Relaxed point defects in InGaO3 (R3m)

Each is one defect in a periodic cell, named by the atoms that it adds and removes. Nearby atoms may have rearranged, and its site needn't be the most stable one. Unless it was free, the lattice is the bulk crystal's, which may come from another functional.

One interstitial In atom (Ga16In17O48, charge +3), loosely relaxed in r2SCAN:
81
Lattice="6.6182 -3.821 -6.0688 0 7.642 -6.0688 6.6182 3.821 6.0688" pbc="T T T"
In 8.265 4.768 -10.528
Ga 4.994 2.882 -9.119
O 6.725 3.881 -9.073
Ga 8.257 2.666 -8.857
Ga 6.44 5.818 -8.86
Ga 10.083 5.822 -8.865
O 6.514 0.043 -7.182
O 4.988 2.878 -7.174
O 3.294 5.613 -7.183
O 8.26 2.795 -7.011
O 6.552 5.755 -7.012
O 9.967 5.754 -7.018
In 8.262 4.77 -6.023
In 6.574 1.894 -5.938
In 9.946 1.895 -5.938
In 4.929 4.744 -5.939
In 11.59 4.744 -5.942
In 6.615 7.664 -5.937
In 9.905 7.664 -5.942
O 6.54 -1.888 -4.975
O 8.261 0.826 -5.023
O 4.88 0.955 -5.02
O 3.27 3.745 -5.02
O 6.616 3.819 -5.008
O 9.908 3.819 -5.007
O 1.632 6.605 -4.98
O 4.844 6.74 -5.026
O 8.262 6.669 -5.007
O 11.67 6.736 -5.026
O 6.627 1.892 -3.164
O 9.894 1.89 -3.163
O 4.952 4.791 -3.164
O 11.572 4.791 -3.16
O 6.584 7.619 -3.165
O 9.937 7.622 -3.161
Ga 4.951 1 -3.083
Ga 11.571 1 -3.08
Ga 3.342 3.786 -3.083
Ga 6.619 3.821 -3.064
Ga 9.909 3.82 -3.064
O 8.264 4.769 -3.069
Ga 8.263 6.669 -3.063
Ga 6.653 9.518 -3.08
Ga 9.872 9.518 -3.083
O 8.259 -1.104 -3.006
O 4.858 -0.908 -3.008
Ga 8.26 0.898 -3.048
O 3.253 1.877 -2.976
O 1.644 4.66 -3.011
Ga 4.906 6.703 -3.05
O 3.172 7.703 -3.006
O 8.259 0.903 -1.105
O 5.042 1.004 -1.114
O 11.48 1.003 -1.111
O 6.587 3.802 -1.136
O 9.933 3.8 -1.135
O 3.391 3.864 -1.114
O 4.912 6.7 -1.106
O 8.259 6.7 -1.135
O 6.609 9.434 -1.112
O 1.646 0.949 -0.916
In 3.438 -0.093 -0.349
In 1.643 3.021 -0.342
In 8.26 2.856 -0.112
In 6.604 5.723 -0.113
In 9.915 5.723 -0.114
In 4.985 2.877 0.012
In 11.538 2.876 0.013
In 8.26 8.55 0.014
O 8.26 4.767 0.947
O 9.871 1.957 1.05
O 6.631 7.566 1.05
O 3.366 1.945 1.102
O 6.65 1.959 1.051
O 5.023 4.778 1.051
Ga 8.259 4.767 2.833
Ga 6.564 7.608 2.987
O 5.05 2.914 3.065
O 8.262 2.907 3.094
O 6.65 5.699 3.093
In 6.467 3.729 5.732

One interstitial In atom (Ga16In17O48, charge +1), loosely relaxed in r2SCAN:
81
Lattice="6.6182 -3.821 -6.0688 0 7.642 -6.0688 6.6182 3.821 6.0688" pbc="T T T"
Ga 5.002 2.887 -9.089
O 6.723 3.879 -9.116
In 8.275 4.769 -7.537
O 8.275 2.58 -7.325
O 6.379 5.868 -7.323
O 10.17 5.868 -7.322
O 6.621 -0.026 -7.184
O 3.29 5.744 -7.183
O 5.011 2.89 -7.15
In 6.632 1.891 -6.081
In 4.955 4.796 -6.082
In 3.336 1.924 -6.021
O 6.621 -1.913 -5.101
In 8.274 4.783 -5.079
O 1.656 6.69 -5.101
O 8.274 0.912 -4.988
O 4.998 0.968 -5.049
O 3.342 3.84 -5.048
O 4.929 6.708 -4.988
O 11.619 6.707 -4.989
O 6.457 3.727 -4.875
O 10.091 3.727 -4.875
O 8.275 6.884 -4.871
Ga 6.465 -1.82 -3.241
O 4.86 -0.895 -3.219
O 1.657 4.653 -3.228
Ga 1.657 6.505 -3.242
Ga 4.952 0.978 -3.07
O 3.309 1.908 -3.133
Ga 3.326 3.797 -3.069
O 8.275 -1.074 -3.047
Ga 8.273 0.911 -3.021
O 6.627 1.864 -3.013
O 9.92 1.865 -3.011
O 4.929 4.806 -3.012
O 8.274 4.778 -3.011
O 11.618 4.806 -3.013
Ga 4.927 6.707 -3.02
O 3.208 7.701 -3.046
O 6.575 7.657 -3.008
O 9.973 7.657 -3.01
Ga 6.512 3.758 -2.914
Ga 10.036 3.759 -2.913
Ga 8.274 6.813 -2.911
O 8.275 0.901 -1.082
O 1.656 0.954 -1.14
O 4.943 0.967 -1.116
O 11.606 0.968 -1.115
O 3.309 3.794 -1.115
O 4.918 6.712 -1.08
O 6.642 9.565 -1.114
O 6.628 3.824 -1.038
O 9.92 3.826 -1.037
O 8.275 6.676 -1.036
In 3.317 -0.004 -0.089
In 1.656 2.871 -0.089
In 6.597 -0.001 -0.013
In 9.952 -0.001 -0.014
In 8.275 2.835 0.049
In 4.973 2.87 -0.003
In 11.576 2.87 -0.005
In 3.299 5.712 -0.011
In 6.595 5.745 0.046
In 4.976 8.616 -0.012
In 8.275 8.586 -0.001
O 3.309 1.909 0.969
O 6.615 1.875 1.021
O 9.935 1.876 1.02
O 4.933 4.789 1.02
O 8.274 4.775 1.032
O 6.591 7.661 1.02
Ga 3.467 2 2.829
O 5.072 2.927 2.851
O 8.275 2.866 2.936
O 6.621 5.731 2.937
Ga 6.647 1.908 3.001
Ga 9.903 1.908 3
Ga 4.977 4.8 2.999
Ga 8.273 4.775 2.982
Ga 6.604 7.62 2.999
In 6.613 3.816 5.98

One interstitial In atom (Ga16In17O48, charge +2, atomic moments summing to 0.8 μB), loosely relaxed in r2SCAN:
81
Lattice="6.6182 -3.821 -6.0688 0 7.642 -6.0688 6.6182 3.821 6.0688" pbc="T T T"
Ga 4.994 2.882 -9.091
O 6.724 3.88 -9.121
In 8.276 4.768 -7.612
O 8.274 2.661 -7.282
O 6.451 5.827 -7.277
O 10.098 5.828 -7.276
O 6.615 -0.01 -7.186
O 5.009 2.889 -7.151
O 3.299 5.731 -7.185
In 6.624 1.884 -6.072
In 4.944 4.791 -6.073
In 3.33 1.921 -6.015
O 6.622 -1.913 -5.118
O 1.656 6.689 -5.118
O 8.275 0.907 -4.997
O 4.995 0.959 -5.039
O 3.333 3.841 -5.039
In 8.274 4.786 -5.042
O 4.926 6.71 -4.997
O 11.624 6.71 -4.997
O 6.495 3.748 -4.905
O 10.053 3.749 -4.904
O 8.274 6.843 -4.901
Ga 6.47 -1.822 -3.261
Ga 1.658 6.508 -3.262
O 4.879 -0.907 -3.173
O 1.656 4.671 -3.184
O 8.275 -1.074 -3.051
Ga 4.954 0.978 -3.069
O 3.311 1.909 -3.126
Ga 3.328 3.797 -3.068
O 3.208 7.701 -3.052
Ga 8.274 0.922 -3.023
O 6.628 1.879 -3.034
O 9.919 1.879 -3.032
O 4.943 4.799 -3.033
O 8.274 4.778 -2.992
O 11.604 4.799 -3.034
Ga 4.937 6.702 -3.023
O 6.587 7.649 -3.028
O 9.961 7.648 -3.031
Ga 6.524 3.765 -2.904
Ga 10.023 3.765 -2.904
Ga 8.274 6.799 -2.902
O 8.275 0.907 -1.083
O 1.656 0.954 -1.144
O 4.96 0.964 -1.117
O 11.589 0.964 -1.116
O 3.315 3.811 -1.117
O 4.923 6.71 -1.081
O 6.631 9.552 -1.115
O 6.629 3.825 -1.029
O 9.919 3.827 -1.029
O 8.275 6.675 -1.028
In 3.315 -0.004 -0.105
In 1.656 2.87 -0.105
In 6.597 0.01 -0.006
In 9.953 0.011 -0.005
In 4.975 2.872 -0.012
In 11.572 2.872 -0.015
In 3.307 5.707 -0.003
In 4.985 8.612 -0.004
In 8.275 8.582 -0.01
In 8.275 2.844 0.054
In 6.601 5.741 0.052
O 3.308 1.908 0.951
O 6.609 1.883 1.031
O 9.94 1.883 1.03
O 4.936 4.781 1.03
O 8.275 4.776 1.038
O 6.598 7.662 1.03
Ga 3.462 1.998 2.809
O 5.052 2.915 2.896
O 8.275 2.863 2.943
O 6.619 5.731 2.944
Ga 6.647 1.907 3.003
Ga 9.902 1.906 3.001
Ga 4.976 4.801 3.001
Ga 8.274 4.774 2.981
Ga 6.602 7.619 3.001
In 6.615 3.818 5.964

O in place of one Ga atom (Ga15In16O49, charge +1, atomic moments summing to 1.7 μB), loosely relaxed in r2SCAN:
80
Lattice="6.6182 -3.821 -6.0688 0 7.642 -6.0688 6.6182 3.821 6.0688" pbc="T T T"
In 6.618 3.819 -12.109
Ga 4.963 2.873 -9.11
O 6.619 3.812 -9.121
Ga 6.619 5.704 -9.077
O 6.619 -0.084 -7.153
O 4.984 2.888 -7.105
O 8.253 2.888 -7.105
O 6.617 5.641 -7.051
O 3.306 5.741 -7.133
O 9.931 5.742 -7.133
In 6.618 1.798 -6.195
In 3.303 1.905 -6.057
In 6.618 7.639 -6.069
In 4.914 4.78 -5.993
In 8.322 4.78 -5.998
O 6.619 -1.921 -4.993
O 4.968 0.938 -5.006
O 8.27 0.938 -5.006
O 3.271 3.809 -5.014
O 9.964 3.812 -5.012
O 1.66 6.687 -5.008
O 4.962 6.716 -5.018
O 8.276 6.715 -5.018
O 11.578 6.687 -5.007
O 6.619 3.548 -4.873
O 6.615 3.29 -3.442
O 4.764 4.914 -3.222
O 8.474 4.914 -3.217
Ga 4.868 0.931 -3.062
Ga 8.369 0.931 -3.061
O 3.276 1.925 -3.062
O 6.618 1.916 -3.136
O 9.96 1.925 -3.061
O 6.618 7.67 -3.068
Ga 3.309 -1.906 -3.032
Ga 9.928 -1.906 -3.033
O 4.976 -0.973 -3.043
O 8.262 -0.973 -3.043
Ga 3.252 3.832 -3.022
Ga 9.987 3.831 -3.02
O 1.613 4.793 -3.033
O 11.624 4.792 -3.032
Ga 1.657 6.694 -3.043
Ga 4.954 6.754 -3.005
Ga 8.283 6.756 -3.006
O 3.286 7.671 -3.049
O 9.951 7.671 -3.048
O 1.653 0.945 -1.078
O 11.583 0.945 -1.078
O 4.991 0.961 -1.127
O 8.245 0.961 -1.127
O 3.309 3.828 -1.077
O 9.927 3.827 -1.077
O 4.964 6.69 -1.071
O 8.271 6.689 -1.073
O 6.618 9.563 -1.08
O 6.619 3.851 -0.974
In 3.304 0.01 0.004
In 9.933 0.01 0.005
In 1.666 2.831 0.032
In 11.572 2.831 0.032
In 4.977 2.877 -0.005
In 8.26 2.877 -0.004
In 3.315 5.727 0.012
In 6.618 5.724 0.027
In 4.981 8.607 0
In 8.256 8.606 -0.001
O 3.33 1.911 1.049
O 6.618 1.89 1.048
O 9.907 1.911 1.049
O 6.619 7.637 1.047
O 4.938 4.778 1.067
O 8.298 4.778 1.068
Ga 6.618 1.927 3.019
O 4.961 2.863 3.001
O 8.276 2.863 3
Ga 4.978 4.768 3.029
Ga 8.258 4.768 3.028
O 6.618 5.723 2.986
Ga 6.619 7.627 3.002

O in place of one Ga atom (Ga15In16O49, charge -1), loosely relaxed in r2SCAN:
80
Lattice="6.6182 -3.821 -6.0688 0 7.642 -6.0688 6.6182 3.821 6.0688" pbc="T T T"
In 6.619 3.818 -12.066
Ga 4.953 2.881 -9.08
Ga 8.285 2.881 -9.081
O 6.619 3.811 -9.133
Ga 3.317 5.735 -9.073
Ga 9.92 5.735 -9.072
Ga 6.619 5.698 -9
O 6.619 -0.082 -7.151
O 4.977 2.913 -7.092
O 8.26 2.913 -7.091
O 3.326 5.732 -7.098
O 9.91 5.733 -7.098
O 6.619 5.618 -6.993
In 6.618 1.82 -6.207
In 4.955 -0.983 -6.034
In 4.906 4.792 -5.764
In 8.33 4.792 -5.763
O 4.984 6.845 -5.052
O 8.254 6.845 -5.051
O 6.619 -1.914 -4.966
O 4.956 0.94 -5.023
O 8.281 0.94 -5.023
O 3.173 3.733 -5.036
O 10.064 3.733 -5.036
O 1.665 6.676 -4.998
O 11.573 6.676 -4.997
O 6.618 3.54 -4.893
O 6.613 3.221 -3.384
O 4.696 4.942 -3.385
O 8.54 4.94 -3.384
O 6.618 1.815 -3.157
Ga 4.867 0.94 -3.073
Ga 8.37 0.94 -3.073
Ga 4.953 6.712 -3.057
Ga 8.284 6.711 -3.057
O 3.288 7.68 -3.054
O 9.949 7.68 -3.054
O 4.981 -0.967 -3.026
O 8.256 -0.967 -3.026
O 3.273 1.925 -3.05
O 9.964 1.926 -3.049
Ga 3.272 3.854 -3.044
Ga 9.965 3.854 -3.044
O 1.602 4.801 -3.016
O 11.636 4.801 -3.016
O 6.619 7.655 -3.028
O 1.641 0.95 -1.07
O 11.595 0.949 -1.07
O 4.971 0.983 -1.143
O 8.265 0.984 -1.142
O 3.301 3.819 -1.09
O 9.935 3.819 -1.09
O 4.969 6.667 -1.111
O 8.267 6.666 -1.111
O 6.618 9.575 -1.079
O 6.618 3.807 -0.98
In 6.619 0.023 -0.06
In 3.301 0.022 0.004
In 9.936 0.022 0.004
In 1.664 2.839 0.035
In 4.991 2.886 -0.016
In 8.245 2.886 -0.016
In 3.324 5.714 -0.029
In 6.618 5.687 -0.043
In 9.913 5.713 -0.029
In 4.983 8.592 -0.032
In 8.254 8.592 -0.032
O 6.619 7.616 1.026
O 3.324 1.932 1.06
O 6.619 1.891 1.066
O 9.913 1.932 1.06
O 4.941 4.778 1.07
O 8.296 4.777 1.069
Ga 6.618 1.905 3.006
O 4.956 2.862 3.03
O 8.281 2.862 3.03
Ga 4.976 4.771 3.017
Ga 8.26 4.771 3.017
O 6.618 5.725 2.998
Ga 6.619 7.63 2.987

O in place of one Ga atom (Ga15In16O49, charge -3), loosely relaxed in r2SCAN:
80
Lattice="6.6182 -3.821 -6.0688 0 7.642 -6.0688 6.6182 3.821 6.0688" pbc="T T T"
In 6.619 3.851 -12.076
O 6.619 3.874 -9.154
Ga 6.617 0.035 -9.095
Ga 4.965 2.918 -9.068
Ga 8.272 2.917 -9.07
O 6.617 5.77 -7.164
O 6.615 0.029 -7.108
O 4.927 2.902 -7.145
O 8.312 2.903 -7.147
O 3.286 5.74 -7.097
O 9.953 5.74 -7.098
In 4.942 -0.927 -6.001
In 8.295 -0.927 -6.013
In 6.62 1.96 -6.042
In 4.962 4.821 -5.831
In 8.275 4.82 -5.841
O 6.62 3.809 -5.128
O 5.032 6.845 -5.083
O 8.205 6.838 -5.082
O 6.622 -1.85 -4.987
O 4.933 0.997 -4.997
O 8.308 0.991 -5.005
O 3.203 3.783 -5.049
O 10.032 3.786 -5.048
O 1.65 6.712 -4.992
O 11.588 6.715 -4.991
O 4.739 4.922 -3.312
O 8.493 4.917 -3.299
O 4.823 -1.033 -3.117
O 8.413 -1.024 -3.108
Ga 4.819 0.937 -3.065
Ga 8.411 0.947 -3.068
O 3.23 1.969 -3.068
O 10.007 1.971 -3.066
Ga 3.28 3.885 -3.06
Ga 9.957 3.886 -3.058
O 1.605 4.823 -3.062
O 11.631 4.824 -3.065
Ga 4.977 6.696 -3.082
Ga 8.258 6.692 -3.083
O 3.325 7.67 -3.105
O 9.91 7.666 -3.103
Ga 6.621 -1.81 -3.012
O 6.646 2.044 -3.017
O 6.619 7.672 -3.016
Ga 3.375 9.537 -3.013
Ga 9.859 9.532 -3.014
O 6.609 0.501 -2.706
O 1.623 0.984 -1.056
O 4.798 1.04 -1.113
O 8.435 1.034 -1.112
O 11.614 0.986 -1.053
O 3.281 3.859 -1.091
O 9.959 3.858 -1.087
O 4.98 6.706 -1.108
O 8.256 6.706 -1.107
O 6.617 9.591 -1.068
O 6.615 3.874 -0.963
In 6.617 0.091 -0.249
In 4.992 2.922 -0.055
In 8.242 2.921 -0.063
In 3.301 0.029 0.045
In 9.935 0.028 0.045
In 6.619 5.726 -0.032
In 3.334 5.757 -0.032
In 9.904 5.756 -0.033
In 4.984 8.614 -0.005
In 8.253 8.613 -0.009
O 6.619 1.884 1.021
O 3.367 1.957 1.038
O 9.865 1.955 1.038
O 6.619 7.635 1.046
O 4.943 4.803 1.081
O 8.294 4.8 1.079
Ga 6.618 1.908 2.983
O 4.999 2.891 3.032
O 8.238 2.889 3.035
Ga 4.99 4.804 3.036
Ga 8.246 4.802 3.032
O 6.619 5.772 3.023

O in place of one Ga atom (Ga15In16O49, charge -2, atomic moments summing to 0.9 μB), loosely relaxed in r2SCAN:
80
Lattice="6.6182 -3.821 -6.0688 0 7.642 -6.0688 6.6182 3.821 6.0688" pbc="T T T"
In 6.618 3.829 -12.065
O 6.617 3.81 -9.152
Ga 3.293 5.724 -9.074
Ga 6.617 5.711 -9.034
O 4.921 2.878 -7.159
O 8.315 2.876 -7.159
O 6.618 -0.009 -7.135
O 3.316 5.737 -7.106
O 6.617 5.738 -7.115
O 9.919 5.737 -7.106
In 6.618 1.919 -6.126
In 4.955 -0.948 -6.043
In 8.28 -0.95 -6.042
In 4.956 4.786 -5.801
In 8.28 4.788 -5.802
O 6.619 3.737 -5.143
O 4.997 6.827 -5.058
O 8.238 6.83 -5.058
O 6.617 -1.889 -4.977
O 4.919 0.96 -5.025
O 8.316 0.959 -5.024
O 3.204 3.746 -5.046
O 10.031 3.745 -5.046
O 1.664 6.688 -5
O 11.572 6.687 -5
O 4.728 4.927 -3.32
O 8.51 4.933 -3.321
O 4.939 -0.991 -3.068
O 8.297 -0.996 -3.068
Ga 4.816 0.891 -3.071
Ga 8.419 0.886 -3.069
O 6.618 1.483 -3.113
Ga 9.932 3.848 -3.059
Ga 3.3 3.851 -3.058
O 1.618 4.784 -3.062
O 11.615 4.783 -3.061
Ga 4.965 6.698 -3.063
Ga 8.271 6.701 -3.063
O 3.311 7.677 -3.088
O 9.925 7.679 -3.088
O 3.26 1.926 -3.04
O 9.975 1.923 -3.04
Ga 1.675 6.694 -3.016
Ga 11.559 6.693 -3.016
O 6.617 7.663 -3.028
Ga 3.326 9.542 -3.005
O 6.673 2.882 -2.94
O 1.634 0.961 -1.06
O 4.929 0.989 -1.127
O 8.307 0.987 -1.126
O 11.602 0.961 -1.059
O 3.304 3.817 -1.092
O 9.929 3.816 -1.093
O 4.982 6.69 -1.104
O 8.254 6.691 -1.104
O 6.617 9.581 -1.071
O 6.617 3.839 -0.898
In 6.618 0.036 -0.092
In 3.331 5.727 -0.052
In 9.905 5.727 -0.053
In 3.309 0.02 0.021
In 9.927 0.02 0.022
In 4.978 2.892 -0.005
In 8.257 2.891 -0.007
In 6.618 5.724 -0.012
In 4.97 8.598 -0.014
In 8.266 8.598 -0.014
O 6.618 7.635 1.035
O 3.328 1.939 1.053
O 6.618 1.888 1.064
O 9.908 1.94 1.053
O 4.94 4.794 1.083
O 8.296 4.794 1.083
Ga 6.618 1.905 3.01
O 4.968 2.873 3.028
O 8.267 2.873 3.028
Ga 4.984 4.784 3.03
Ga 8.25 4.785 3.029
O 6.617 5.748 3.016
Ga 6.617 7.655 3.009

O in place of one In atom (Ga16In15O49, charge +1, atomic moments summing to 1.7 μB), loosely relaxed in r2SCAN:
80
Lattice="6.6182 -3.821 -6.0688 0 7.642 -6.0688 6.6182 3.821 6.0688" pbc="T T T"
O 6.603 3.833 -9.12
Ga 5.016 2.923 -8.886
O 8.246 2.855 -7.158
O 3.306 5.674 -7.154
O 6.55 0.029 -7.136
O 6.593 5.727 -7.144
O 9.942 5.747 -7.079
O 4.956 2.868 -7.036
In 8.261 4.744 -6.094
In 8.249 -0.945 -6.003
In 3.285 1.914 -6.038
In 6.631 1.901 -5.981
In 1.615 4.819 -6.015
In 4.94 4.783 -5.986
In 3.256 7.622 -6.011
In 6.572 7.626 -6.045
In 9.775 7.629 -5.979
In 4.979 -0.919 -5.905
O 11.766 6.906 -5.311
O 6.639 -1.727 -4.956
O 8.321 0.988 -4.976
O 3.275 3.788 -4.971
O 6.626 3.826 -4.999
O 9.942 3.787 -5.001
O 1.757 6.631 -4.984
O 8.221 6.625 -4.995
O 4.938 6.688 -5.005
O 4.925 1.015 -4.94
O 11.581 4.912 -3.197
O 9.997 7.579 -3.199
Ga 6.625 -1.894 -3.055
O 4.932 -0.965 -3.07
O 6.636 1.889 -3.056
O 4.949 4.759 -3.078
Ga 1.648 6.691 -3.094
Ga 4.951 6.677 -3.054
O 6.627 7.588 -3.121
Ga 6.61 9.513 -3.06
O 8.308 -0.949 -2.999
Ga 4.975 0.934 -2.987
Ga 8.304 0.949 -3.017
O 3.257 1.882 -3.018
Ga 3.269 3.839 -3.021
Ga 6.615 3.804 -3.047
Ga 9.963 3.83 -3.03
Ga 13.208 3.833 -3.023
O 8.293 4.735 -3.035
O 1.615 4.766 -3.041
Ga 8.281 6.638 -3.026
O 3.315 7.666 -3.015
Ga 9.918 9.534 -3.014
O 10.016 1.879 -2.944
O 1.931 1.136 -1.25
O 6.579 9.322 -1.161
O 4.945 0.935 -1.064
O 8.248 0.96 -1.055
O 3.28 3.817 -1.079
O 6.611 3.807 -1.096
O 9.994 3.823 -1.061
O 4.96 6.658 -1.104
O 8.302 6.701 -1.093
O 11.61 0.796 -0.925
O 12.535 -0.039 -0.199
In 3.295 5.729 -0.052
In 6.621 5.736 -0.069
In 4.939 2.842 -0.016
In 8.258 2.871 -0.023
In 4.966 8.545 -0.009
O 6.602 1.908 1.049
O 4.964 4.771 0.974
O 8.237 4.768 1.027
O 3.309 1.917 1.072
O 9.894 1.909 1.054
O 6.592 7.588 1.074
Ga 4.984 4.743 2.855
Ga 8.201 4.731 2.935
Ga 3.32 1.917 3.046
O 8.25 2.845 3.021
O 4.972 2.884 3.016
O 6.568 5.705 3.062

O in place of one In atom (Ga16In15O49, charge -1), loosely relaxed in r2SCAN:
80
Lattice="6.6182 -3.821 -6.0688 0 7.642 -6.0688 6.6182 3.821 6.0688" pbc="T T T"
O 6.612 3.504 -11.537
Ga 5.026 2.895 -8.979
Ga 8.195 2.898 -8.978
O 6.611 3.918 -8.947
O 6.608 0.045 -7.186
O 4.951 2.86 -7.067
O 8.267 2.86 -7.065
O 3.236 5.713 -7.132
O 9.983 5.715 -7.129
O 6.609 5.79 -7.078
In 8.216 -1.018 -6.078
In 3.291 1.894 -6.01
In 6.607 1.875 -5.958
In 9.926 1.893 -6.008
In 4.931 4.788 -6.04
In 8.286 4.789 -6.036
In 6.605 7.652 -5.983
O 4.821 6.705 -5.053
O 8.394 6.708 -5.053
O 4.925 0.926 -5.007
O 8.288 0.926 -5.009
O 6.609 3.842 -5.019
O 3.237 3.85 -5.033
O 9.982 3.85 -5.034
O 12.017 6.642 -4.979
O 1.22 6.655 -4.986
O 6.608 -1.554 -4.868
O 6.609 7.525 -3.295
O 3.301 1.939 -3.144
O 6.606 1.906 -3.13
O 9.909 1.937 -3.146
Ga 6.609 3.815 -3.051
O 1.642 4.836 -3.096
O 4.943 4.753 -3.125
O 8.274 4.755 -3.129
O 11.575 4.832 -3.096
Ga 4.92 6.655 -3.076
Ga 8.299 6.658 -3.076
O 3.228 7.612 -3.102
O 9.994 7.611 -3.106
Ga 6.609 9.511 -3.058
Ga 6.61 -1.813 -3.022
Ga 11.579 0.949 -3.005
Ga 4.935 0.964 -3.039
Ga 8.275 0.96 -3.043
Ga 3.277 3.832 -3.04
Ga 9.938 3.831 -3.044
O 4.89 -0.936 -2.947
O 8.33 -0.938 -2.946
O 6.611 9.195 -1.239
O 1.762 1.018 -1.129
O 4.974 0.994 -1.08
O 8.236 0.995 -1.083
O 11.45 1.019 -1.129
O 3.286 3.832 -1.087
O 6.609 3.811 -1.106
O 9.925 3.833 -1.09
O 4.94 6.629 -1.131
O 8.277 6.628 -1.131
In 3.241 0.026 -0.089
In 9.966 0.032 -0.096
In 5.012 8.562 -0.067
In 8.208 8.562 -0.065
In 11.616 2.803 -0.008
In 4.931 2.867 0.007
In 8.284 2.866 0.008
In 6.607 5.703 -0.019
O 6.607 1.93 1.046
O 3.292 1.886 1.059
O 9.924 1.887 1.058
O 4.974 4.758 1.056
O 8.241 4.76 1.057
O 6.611 7.582 1.053
Ga 3.315 1.904 3.01
Ga 9.907 1.904 3.01
O 8.259 2.849 2.977
O 4.96 2.851 2.98
O 6.605 5.741 3.006
Ga 6.609 7.651 3.013
Ga 8.249 4.769 3.065

O in place of one In atom (Ga16In15O49, charge -3), loosely relaxed in r2SCAN:
80
Lattice="6.6182 -3.821 -6.0688 0 7.642 -6.0688 6.6182 3.821 6.0688" pbc="T T T"
Ga 5.028 2.826 -8.972
O 6.651 3.855 -9.008
O 6.642 -0.003 -7.154
O 3.303 5.695 -7.171
O 4.964 2.861 -7.074
O 8.296 2.853 -7.134
O 9.965 5.75 -7.136
O 6.618 5.764 -7.124
In 8.297 4.795 -6.085
In 5.009 -1.017 -6.038
In 3.289 1.904 -6.011
In 6.633 1.873 -6.05
In 9.917 1.908 -5.988
In 4.944 4.798 -6.046
In 1.595 4.853 -6.028
In 6.617 7.652 -6.026
O 11.888 7.457 -5.493
O 9.963 3.873 -5.053
O 8.342 6.719 -5.057
O 4.956 0.936 -5.033
O 8.256 0.904 -5.045
O 3.283 3.836 -5.029
O 6.632 3.825 -5.041
O 4.934 6.705 -5.038
O 6.649 -1.62 -4.904
O 1.844 6.608 -4.927
O 11.867 6.221 -4.702
O 9.831 1.954 -3.308
O 3.346 1.934 -3.172
O 6.638 7.575 -3.212
Ga 6.627 -1.893 -3.071
Ga 4.958 0.945 -3.054
Ga 8.254 0.95 -3.07
Ga 11.572 0.99 -3.067
O 6.604 1.917 -3.121
Ga 6.617 3.824 -3.068
O 4.964 4.769 -3.132
O 8.263 4.782 -3.123
Ga 1.667 6.694 -3.073
Ga 4.965 6.682 -3.066
Ga 8.315 6.688 -3.06
O 9.996 7.607 -3.1
Ga 9.928 9.534 -3.05
O 4.934 -0.947 -3.004
O 8.326 -0.941 -2.969
Ga 1.669 0.943 -3.003
Ga 3.294 3.829 -3.05
Ga 9.914 3.818 -3.029
O 1.638 4.753 -3.033
O 3.35 7.677 -2.99
Ga 6.627 9.538 -3.019
O 11.572 4.683 -2.905
O 11.24 1.277 -1.297
O 1.838 1.043 -1.154
O 6.63 9.279 -1.182
O 4.978 0.973 -1.088
O 8.215 1.009 -1.106
O 3.333 3.834 -1.09
O 6.609 3.822 -1.11
O 9.847 3.851 -1.072
O 4.976 6.612 -1.107
O 8.292 6.675 -1.105
In 9.954 0.077 -0.103
In 5.006 8.566 -0.104
In 3.234 -0.002 -0.013
In 1.628 2.785 -0.018
In 4.946 2.858 -0.01
In 8.269 2.877 0.018
In 6.64 5.731 -0.015
O 4.989 4.764 1.041
O 3.332 1.921 1.08
O 6.604 1.931 1.059
O 9.885 1.958 1.077
O 8.248 4.769 1.072
O 6.622 7.573 1.073
Ga 3.348 1.934 3.033
O 4.988 2.894 3.016
O 8.272 2.853 3.002
O 6.638 5.704 3.001
Ga 6.615 7.601 3.036

O in place of one In atom (Ga16In15O49, charge +2, atomic moments summing to 0.9 μB), loosely relaxed in r2SCAN:
80
Lattice="6.6182 -3.821 -6.0688 0 7.642 -6.0688 6.6182 3.821 6.0688" pbc="T T T"
Ga 8.249 2.874 -9.103
O 6.564 3.794 -9.11
Ga 6.612 5.711 -9.094
Ga 4.981 2.878 -8.793
O 6.573 0.023 -7.135
O 8.244 2.867 -7.127
O 3.306 5.683 -7.138
O 6.605 5.707 -7.125
O 9.979 5.763 -7.067
O 4.954 2.862 -6.967
In 9.907 1.886 -6.073
O 12.796 7.421 -6.05
In 6.583 7.634 -6.069
In 4.978 -0.982 -6.01
In 8.24 -0.979 -6.042
In 3.283 1.898 -6.007
In 1.63 4.808 -6.017
In 8.26 4.77 -6.036
In 3.267 7.627 -6.038
In 6.621 1.895 -5.946
In 4.95 4.789 -5.944
O 11.968 6.919 -5.248
O 6.626 -1.898 -4.995
O 4.922 0.937 -4.957
O 8.289 0.931 -4.992
O 3.267 3.796 -4.96
O 6.631 3.828 -4.979
O 9.945 3.807 -5.009
O 1.668 6.684 -4.997
O 4.946 6.713 -4.994
O 8.268 6.705 -5.009
O 11.578 4.896 -3.169
O 10.026 7.58 -3.171
O 4.958 -0.993 -3.063
O 6.61 1.898 -3.083
O 1.615 4.792 -3.061
O 4.947 4.774 -3.086
O 8.283 4.778 -3.063
Ga 4.946 6.683 -3.053
O 8.277 -0.977 -3.02
Ga 4.968 0.916 -3.006
Ga 8.263 0.944 -3.05
O 3.26 1.883 -3.028
O 9.943 1.906 -3.034
Ga 3.273 3.846 -3.01
Ga 6.614 3.819 -3.033
Ga 9.937 3.843 -3.035
Ga 13.211 3.838 -3.031
Ga 8.295 6.679 -3.036
O 6.622 7.644 -3.047
O 3.291 7.659 -3.022
Ga 9.929 9.525 -3.03
O 1.945 1.124 -1.27
O 4.95 0.936 -1.076
O 11.489 0.944 -1.102
O 8.225 0.969 -1.105
O 3.283 3.82 -1.079
O 6.608 3.817 -1.093
O 9.963 3.831 -1.081
O 4.949 6.642 -1.108
O 8.299 6.712 -1.083
O 6.564 9.46 -1.119
In 9.819 0.046 -0.051
In 4.956 8.487 -0.058
In 4.938 2.853 0
In 8.26 2.867 -0.032
In 6.611 5.726 -0.035
O 6.611 1.908 1.03
O 9.9 1.892 1.048
O 4.959 4.773 1.026
O 8.24 4.759 1.026
O 6.585 7.628 1.049
O 3.291 1.903 1.05
Ga 8.194 4.731 2.924
Ga 3.311 1.912 3.009
Ga 6.606 1.913 2.975
O 8.258 2.84 3.019
O 4.955 2.86 2.989
Ga 4.967 4.759 2.968
O 6.588 5.731 3.023
